Relaxed crystal structures

LuSc2N3 (Immm), relaxed in HSE06:
{"group": "Immm", "cell": {"a": 3.236, "b": 4.594, "c": 9.717}, "sites": [["Lu", "2a", 0, 0, 0], ["Sc", "4i", 0, 0, 0.3321], ["N", "2d", 0.5, 0, 0.5], ["N", "4j", 0.5, 0, 0.1729]]}

LuSc2N3 (P-3m1), relaxed in HSE06:
{"group": "P-3m1", "cell": {"a": 3.239, "c": 7.931}, "sites": [["Lu", "1a", 0, 0, 0], ["Sc", "2d", "1/3", "2/3", 0.338], ["N", "1b", 0, 0, 0.5], ["N", "2d", "1/3", "2/3", 0.8243]]}

BaLu2O4 (Pnma), relaxed in HSE06:
{"group": "Pnma", "cell": {"a": 10.304, "b": 3.385, "c": 11.955}, "sites": [["Ba", "4c", 0.2461, 0.25, 0.1495], ["Lu", "4c", 0.0719, 0.25, 0.3893], ["Lu", "4c", 0.0784, 0.25, 0.8921], ["O", "4c", 0.0707, 0.25, 0.5737], ["O", "4c", 0.2911, 0.25, 0.8449], ["O", "4c", 0.3862, 0.25, 0.5183], ["O", "4c", 0.4803, 0.25, 0.2828]]}

KLuZnSe3 (Cmcm), relaxed in HSE06:
{"group": "Cmcm", "cell": {"a": 4.079, "b": 14.877, "c": 10.82}, "sites": [["K", "4c", 0, 0.2512, 0.25], ["Lu", "4a", 0, 0, 0], ["Zn", "4c", 0, 0.5353, 0.25], ["Se", "4c", 0, 0.9344, 0.25], ["Se", "8f", 0, 0.3767, 0.5607]]}

Lu4Al2O9 (P21/c), relaxed in HSE06:
{"group": "P2_1/c", "cell": {"a": 7.215, "b": 10.295, "c": 11.053, "beta": 108.1}, "sites": [["Lu", "4e", 0.0217, 0.1005, 0.3037], ["Lu", "4e", 0.1598, 0.6217, 0.5811], ["Lu", "4e", 0.3424, 0.1279, 0.9412], ["Lu", "4e", 0.4781, 0.6135, 0.2159], ["Al", "4e", 0.2157, 0.1742, 0.6277], ["Al", "4e", 0.3451, 0.6714, 0.8884], ["O", "4e", 0.0717, 0.2329, 0.4813], ["O", "4e", 0.0775, 0.5073, 0.3927], ["O", "4e", 0.2054, 0.7461, 0.2525], ["O", "4e", 0.2115, 0.009, 0.6519], ["O", "4e", 0.2308, 0.2451, 0.2705], ["O", "4e", 0.3086, 0.5082, 0.8472], ["O", "4e", 0.3637, 0.7318, 0.0396], ["O", "4e", 0.4339, 0.239, 0.6162], ["O", "4e", 0.436, 0.5074, 0.6094]]}
